Relaxed point defects in SrHfGeO5 (C2/c)

Each is one defect in a periodic cell, named by the atoms that it adds and removes. Nearby atoms may have rearranged, and its site needn't be the most stable one. Unless it was free, the lattice is the bulk crystal's, which may come from another functional.

Se in place of one Ge atom (Ge9Hf10O50SeSr10, charge +2), relaxed in r2SCAN:
80
Lattice="6.4934 4.6574 -6.8767 7.4484 4.6574 6.9051 10.4563 -4.6574 0.0213" pbc="T T T"
Ge 12.718 1.698 -5.174
O 16.168 0.647 -5.149
Sr 9.218 3.071 -5.124
O 4.601 2.698 -4.18
O 11.614 2.741 -4.241
O 13.495 0.622 -3.994
O 10.093 5.271 -4.041
Hf 8.487 0.004 -3.42
Hf 15.433 -0.008 -3.407
Hf 11.991 4.656 -3.42
O 10.435 -0.647 -2.916
O 6.89 4.045 -2.817
O 13.911 4.066 -2.805
O 15.804 1.939 -2.657
O 8.863 1.954 -2.67
O 12.335 6.603 -2.645
Sr 11.331 1.552 -1.924
Sr 4.25 1.601 -1.751
O 18.047 4.034 -1.781
Ge 11.185 -1.693 -1.697
O 14.645 -0.664 -1.698
Sr 18.135 1.594 -1.695
Ge 7.743 2.947 -1.712
Ge 14.702 2.941 -1.683
Ge 21.708 2.967 -1.67
O 11.275 3.958 -1.666
O 7.892 -0.61 -1.598
Sr 14.587 6.186 -1.477
O 13.563 1.933 -0.759
O 10.08 6.628 -0.781
O 10.103 -2.729 -0.746
O 6.632 1.935 -0.745
O 17.037 6.596 -0.723
O 5.038 -0.616 -0.627
O 11.974 -0.578 -0.578
O 8.576 4.044 -0.587
O 15.478 3.995 -0.477
O 22.475 4.062 -0.528
Hf 6.848 -0.026 -0.019
Hf 13.899 -0.001 0.021
Hf 17.424 4.647 0.037
Hf 10.447 4.761 -0.038
Hf 13.96 9.302 0.03
O 1.917 0.593 0.603
O 9.011 0.713 0.627
O 12.389 5.28 0.602
O 19.357 5.251 0.597
O 15.791 0.627 0.67
O 7.339 -1.934 0.764
O 14.293 -1.938 0.793
O 17.793 2.7 0.786
O 14.294 7.369 0.839
O 10.805 2.662 0.905
O 13.038 0.682 1.714
Ge 2.738 1.697 1.724
Se 9.718 1.72 1.74
Sr 6.151 3.088 1.728
Sr 13.312 3.082 1.659
O 9.726 5.286 1.745
Sr 9.712 -1.651 1.752
O 6.353 0.676 1.77
Ge 16.675 1.712 1.761
Sr 20.128 3.083 1.807
O 16.679 5.32 1.758
Ge 13.177 6.356 1.788
O 8.613 2.658 2.557
O 12.095 -1.941 2.711
O 15.572 2.707 2.747
O 17.511 0.592 2.861
O 10.415 0.73 2.877
O 13.997 5.244 2.911
Hf 12.57 -0.024 3.499
Hf 8.955 4.738 3.511
O 14.405 -0.588 4.061
O 10.832 4.023 4.053
O 12.802 1.931 4.249
O 19.774 1.934 4.285
O 8.155 3.926 5.146
Sr 15.196 1.62 5.247
Ge 11.642 2.916 5.168

Se in place of one Ge atom (Ge9Hf10O50SeSr10), loosely relaxed in r2SCAN:
80
Lattice="6.4934 4.6574 -6.8767 7.4484 4.6574 6.9051 10.4563 -4.6574 0.0213" pbc="T T T"
Hf 16.934 0.02 -6.808
Ge 12.706 1.664 -5.166
Sr 9.226 3.094 -5.168
O 16.185 0.667 -5.076
O 4.589 2.712 -4.186
O 11.614 2.719 -4.234
O 13.493 0.59 -3.986
O 10.11 5.264 -4.047
Hf 15.415 -0.013 -3.38
Hf 12.005 4.648 -3.439
O 10.358 -0.62 -2.805
O 6.901 4.047 -2.826
O 13.901 4.053 -2.798
O 8.846 1.941 -2.661
O 12.278 6.612 -2.665
O 15.781 1.93 -2.597
O 7.596 -0.725 -1.801
Sr 11.247 1.559 -1.755
O 17.977 4.024 -1.778
Ge 11.208 -1.7 -1.668
Sr 4.222 1.585 -1.658
Sr 18.123 1.591 -1.653
Ge 7.719 2.936 -1.713
Ge 21.635 2.943 -1.668
O 11.247 3.988 -1.707
O 14.73 -0.686 -1.644
Ge 14.686 2.964 -1.645
Sr 14.654 6.306 -1.646
O 10.085 -2.702 -0.716
O 6.655 1.896 -0.736
O 13.573 1.936 -0.713
O 10.061 6.598 -0.74
O 17.058 6.614 -0.721
O 12.063 -0.603 -0.568
O 8.54 4.033 -0.58
O 22.5 4.051 -0.592
O 5.033 -0.624 -0.518
O 15.459 4.063 -0.49
Hf 6.977 -0.083 -0.035
Hf 10.443 4.667 0.001
Hf 17.396 4.663 0.036
Hf 13.956 0.004 0.054
O 9.127 0.299 0.274
O 15.895 0.585 0.637
O 19.33 5.202 0.636
O 12.342 5.259 0.64
O 7.338 -2.014 0.744
O 1.902 0.638 0.662
O 10.812 2.603 0.706
O 14.339 -1.93 0.85
O 17.783 2.713 0.789
O 14.27 7.381 0.832
Se 9.477 1.662 1.458
O 9.686 5.262 1.743
O 16.652 5.347 1.747
Sr 9.682 -1.635 1.777
O 6.449 0.635 1.763
O 13.203 0.68 1.778
Ge 2.75 1.726 1.76
Ge 16.678 1.708 1.765
Sr 20.1 3.025 1.848
Sr 6.309 3.063 1.766
Sr 13.144 3.082 1.8
Ge 13.158 6.365 1.77
O 10.406 0.716 2.589
O 12.073 -1.935 2.727
O 15.538 2.732 2.665
O 13.989 5.277 2.89
O 17.465 0.661 2.962
O 8.491 2.785 3.048
Hf 12.425 0.007 3.469
Hf 8.958 4.624 3.524
Hf 15.913 4.668 3.466
O 14.264 -0.608 4.123
O 10.947 4.105 4.062
O 12.759 1.925 4.251
O 19.784 1.99 4.273
Sr 15.239 1.562 5.094
Ge 11.675 2.968 5.206
O 8.363 4.074 5.347

Se in place of one Ge atom (Ge9Hf10O50SeSr10, charge +1, atomic moments summing to 0.9 μB), loosely relaxed in r2SCAN:
80
Lattice="6.4934 4.6574 -6.8767 7.4484 4.6574 6.9051 10.4563 -4.6574 0.0213" pbc="T T T"
Hf 16.942 0.002 -6.831
Ge 12.706 1.676 -5.161
O 16.176 0.656 -5.114
Sr 9.221 3.075 -5.146
O 4.6 2.699 -4.181
O 11.609 2.722 -4.224
O 10.096 5.264 -4.057
O 13.497 0.596 -3.994
Hf 8.476 0.002 -3.43
Hf 15.425 -0.016 -3.395
Hf 11.99 4.649 -3.429
O 10.399 -0.626 -2.852
O 6.897 4.044 -2.817
O 13.904 4.055 -2.805
O 8.848 1.941 -2.661
O 12.299 6.608 -2.65
O 15.79 1.93 -2.624
Sr 11.265 1.565 -1.805
O 18.016 4.021 -1.774
Ge 11.194 -1.697 -1.679
O 7.739 -0.679 -1.702
O 14.689 -0.679 -1.673
Sr 4.243 1.592 -1.698
Sr 18.126 1.586 -1.665
Ge 7.728 2.937 -1.707
Ge 14.688 2.947 -1.664
Ge 21.662 2.953 -1.661
O 11.254 3.978 -1.688
Sr 14.621 6.236 -1.572
O 10.067 6.604 -0.752
O 10.089 -2.714 -0.73
O 6.635 1.916 -0.737
O 13.562 1.933 -0.734
O 17.039 6.605 -0.723
O 5.034 -0.624 -0.56
O 12.023 -0.596 -0.57
O 8.557 4.027 -0.574
O 15.467 4.028 -0.49
O 22.466 4.053 -0.539
Hf 6.914 -0.051 -0.015
Hf 13.932 0.001 0.034
Hf 10.449 4.7 -0.01
Hf 17.408 4.652 0.037
O 9.051 0.455 0.436
O 1.91 0.609 0.609
O 15.856 0.603 0.639
O 19.337 5.229 0.618
O 12.363 5.271 0.623
O 7.328 -1.977 0.762
O 14.315 -1.939 0.815
O 10.827 2.643 0.806
O 17.79 2.708 0.793
O 14.285 7.374 0.834
Se 9.563 1.72 1.615
Ge 2.735 1.707 1.729
Sr 13.226 3.08 1.735
O 9.692 5.265 1.748
Sr 9.679 -1.638 1.786
O 6.398 0.665 1.777
O 13.156 0.678 1.752
Ge 16.677 1.706 1.761
Sr 6.209 3.077 1.76
Sr 20.127 3.053 1.81
O 16.662 5.331 1.751
Ge 13.172 6.358 1.779
O 12.079 -1.94 2.707
O 10.428 0.722 2.701
O 15.558 2.712 2.709
O 17.491 0.616 2.904
O 8.584 2.688 2.891
O 13.993 5.255 2.902
Hf 12.484 -0.009 3.479
Hf 8.957 4.698 3.523
O 14.324 -0.604 4.096
O 10.876 4.085 4.086
O 12.769 1.935 4.246
O 19.774 1.955 4.283
Sr 15.195 1.586 5.188
Ge 11.653 2.946 5.194
O 8.19 3.984 5.215

Se in place of one Ge atom (Ge9Hf10O50SeSr10, charge +2), relaxed in HSE06:
80
Lattice="6.4934 4.6574 -6.8767 7.4484 4.6574 6.9051 10.4563 -4.6574 0.0213" pbc="T T T"
Ge 12.719 1.697 -5.172
O 16.171 0.645 -5.149
Sr 9.217 3.063 -5.124
O 4.61 2.698 -4.181
O 11.62 2.739 -4.241
O 10.097 5.269 -4.056
O 13.499 0.618 -4.007
Hf 8.486 0.005 -3.421
Hf 15.433 -0.008 -3.407
Hf 11.989 4.655 -3.419
O 10.425 -0.642 -2.896
O 6.883 4.048 -2.801
O 13.902 4.068 -2.788
O 15.797 1.937 -2.654
O 8.853 1.953 -2.672
O 12.328 6.6 -2.643
Sr 11.329 1.559 -1.923
Sr 4.251 1.609 -1.752
O 18.06 4.031 -1.776
Ge 11.185 -1.69 -1.696
O 14.645 -0.664 -1.697
Sr 18.131 1.601 -1.695
Ge 7.742 2.948 -1.713
Ge 14.702 2.944 -1.684
Ge 21.709 2.966 -1.67
O 11.271 3.958 -1.666
O 7.877 -0.611 -1.603
Sr 14.588 6.195 -1.476
O 6.639 1.934 -0.75
O 13.572 1.933 -0.761
O 10.089 6.625 -0.785
O 10.111 -2.729 -0.745
O 17.045 6.594 -0.725
O 5.043 -0.614 -0.644
O 11.982 -0.574 -0.593
O 8.584 4.047 -0.605
O 15.485 4.001 -0.496
O 22.482 4.062 -0.544
Hf 6.844 -0.022 -0.019
Hf 13.9 0 0.022
Hf 17.424 4.648 0.036
Hf 10.446 4.761 -0.036
Hf 13.959 9.301 0.029
O 1.909 0.594 0.619
O 9.009 0.715 0.648
O 19.351 5.25 0.614
O 12.382 5.273 0.617
O 15.786 0.622 0.687
O 7.327 -1.931 0.765
O 14.284 -1.936 0.796
O 17.784 2.701 0.788
O 14.286 7.37 0.838
O 10.795 2.658 0.914
O 13.045 0.683 1.716
Ge 2.737 1.697 1.725
Se 9.717 1.719 1.739
Sr 6.149 3.076 1.722
Sr 13.318 3.076 1.662
O 9.726 5.288 1.745
Sr 9.706 -1.665 1.755
O 6.345 0.674 1.769
Ge 16.676 1.709 1.762
Sr 20.128 3.077 1.807
O 16.681 5.319 1.758
Ge 13.176 6.353 1.786
O 8.625 2.654 2.55
O 12.102 -1.935 2.709
O 15.581 2.708 2.745
O 17.519 0.586 2.843
O 10.42 0.736 2.856
O 14.004 5.242 2.893
Hf 12.574 -0.021 3.502
Hf 8.956 4.738 3.51
O 14.403 -0.586 4.075
O 10.827 4.026 4.067
O 12.797 1.929 4.255
O 19.765 1.934 4.288
O 8.158 3.93 5.146
Sr 15.202 1.627 5.247
Ge 11.642 2.915 5.167

Se in place of one Ge atom (Ge9Hf10O50SeSr10, charge +1, atomic moments summing to 0.8 μB), loosely relaxed in HSE06:
80
Lattice="6.4934 4.6574 -6.8767 7.4484 4.6574 6.9051 10.4563 -4.6574 0.0213" pbc="T T T"
Hf 16.943 0.001 -6.831
Ge 12.707 1.673 -5.162
O 16.176 0.656 -5.114
Sr 9.219 3.067 -5.143
O 4.609 2.698 -4.183
O 11.619 2.722 -4.225
O 10.104 5.261 -4.074
O 13.501 0.589 -4.01
Hf 15.423 -0.016 -3.396
Hf 11.991 4.647 -3.426
O 10.385 -0.62 -2.829
O 6.886 4.049 -2.801
O 13.89 4.058 -2.786
O 8.836 1.941 -2.665
O 12.292 6.608 -2.651
O 15.78 1.933 -2.626
Sr 11.262 1.568 -1.803
O 18.023 4.021 -1.772
Ge 11.194 -1.693 -1.677
O 7.717 -0.682 -1.714
O 14.688 -0.677 -1.672
Sr 4.247 1.602 -1.695
Sr 18.123 1.594 -1.668
Ge 7.727 2.941 -1.709
Ge 14.688 2.952 -1.664
Ge 21.664 2.953 -1.66
O 11.25 3.973 -1.687
Sr 14.635 6.247 -1.592
O 10.075 6.601 -0.755
O 10.098 -2.713 -0.728
O 6.651 1.916 -0.732
O 13.571 1.936 -0.731
O 17.051 6.607 -0.721
O 5.047 -0.62 -0.568
O 12.034 -0.589 -0.59
O 8.563 4.036 -0.595
O 22.475 4.056 -0.555
O 15.477 4.038 -0.512
Hf 6.92 -0.052 -0.014
Hf 13.932 0.001 0.035
Hf 10.445 4.701 -0.013
Hf 17.408 4.655 0.038
O 9.064 0.44 0.451
O 1.9 0.606 0.63
O 19.332 5.224 0.634
O 12.352 5.26 0.639
O 15.846 0.595 0.661
O 7.323 -1.977 0.762
O 14.307 -1.938 0.818
O 10.78 2.628 0.829
O 17.78 2.706 0.788
O 14.275 7.371 0.824
Se 9.549 1.704 1.613
Ge 2.737 1.705 1.73
Sr 13.222 3.072 1.738
O 9.696 5.267 1.745
Sr 9.684 -1.646 1.786
O 6.398 0.665 1.777
O 13.154 0.677 1.755
Ge 16.678 1.702 1.759
Sr 20.125 3.047 1.808
Sr 6.214 3.07 1.761
O 16.666 5.33 1.751
Ge 13.171 6.353 1.773
O 12.091 -1.936 2.708
O 10.408 0.724 2.679
O 15.566 2.71 2.706
O 17.504 0.613 2.885
O 8.619 2.691 2.893
O 14 5.25 2.877
Hf 12.491 -0.008 3.486
Hf 8.964 4.699 3.521
Hf 15.921 4.659 3.471
O 14.316 -0.598 4.118
O 10.877 4.103 4.115
O 12.757 1.934 4.25
O 19.765 1.958 4.282
Sr 15.2 1.593 5.191
Ge 11.658 2.953 5.2
O 8.191 3.993 5.212

Se in place of one Ge atom (Ge9Hf10O50SeSr10), loosely relaxed in HSE06:
80
Lattice="6.4934 4.6574 -6.8767 7.4484 4.6574 6.9051 10.4563 -4.6574 0.0213" pbc="T T T"
Hf 16.942 0.02 -6.792
Ge 12.712 1.658 -5.173
Sr 9.229 3.085 -5.163
O 16.168 0.674 -5.067
O 4.591 2.703 -4.181
O 11.629 2.72 -4.246
O 10.125 5.256 -4.055
O 13.485 0.587 -3.99
Hf 15.406 -0.021 -3.378
Hf 12.014 4.649 -3.436
O 10.344 -0.62 -2.794
O 6.878 4.045 -2.81
O 13.898 4.05 -2.785
O 8.831 1.95 -2.679
O 15.772 1.93 -2.597
O 12.259 6.593 -2.643
O 7.632 -0.716 -1.778
Sr 11.282 1.565 -1.814
O 18 4.027 -1.775
Ge 11.204 -1.689 -1.663
Sr 4.181 1.589 -1.664
Ge 7.715 2.937 -1.721
O 11.251 3.984 -1.713
Sr 14.653 6.342 -1.666
O 14.722 -0.689 -1.641
Sr 18.105 1.594 -1.644
Ge 21.645 2.938 -1.649
Ge 14.694 2.97 -1.642
O 10.103 -2.689 -0.69
O 6.666 1.892 -0.741
O 13.593 1.944 -0.706
O 10.067 6.588 -0.739
O 17.07 6.614 -0.724
O 5.034 -0.623 -0.552
O 12.068 -0.579 -0.591
O 8.542 4.038 -0.609
O 22.515 4.046 -0.594
O 15.478 4.077 -0.517
Hf 6.932 -0.087 -0.044
Hf 10.435 4.667 -0.013
Hf 17.401 4.667 0.033
Hf 13.955 0.006 0.057
O 9.166 0.345 0.281
O 15.888 0.59 0.647
O 10.817 2.537 0.63
O 19.336 5.195 0.645
O 7.332 -2.006 0.744
O 1.889 0.627 0.716
O 12.325 5.247 0.661
O 14.316 -1.936 0.842
O 17.768 2.718 0.785
O 14.254 7.379 0.844
Se 9.552 1.613 1.417
O 9.678 5.23 1.734
Sr 9.685 -1.645 1.797
O 6.448 0.63 1.758
O 13.221 0.673 1.788
Ge 2.758 1.719 1.775
Ge 16.662 1.722 1.761
Sr 6.307 3.065 1.776
Sr 13.145 3.066 1.79
O 16.674 5.345 1.753
Ge 13.15 6.356 1.772
Sr 20.079 3.003 1.872
O 10.45 0.697 2.562
O 12.098 -1.939 2.749
O 15.527 2.75 2.652
O 13.993 5.263 2.869
O 17.447 0.707 2.968
O 8.327 2.846 3.087
Hf 12.472 -0.004 3.484
Hf 8.919 4.611 3.521
Hf 15.908 4.671 3.462
O 14.288 -0.605 4.148
O 10.924 4.087 4.056
O 12.762 1.927 4.252
O 19.77 2.009 4.275
Sr 15.28 1.575 5.089
Ge 11.665 2.962 5.186
O 8.402 4.112 5.386
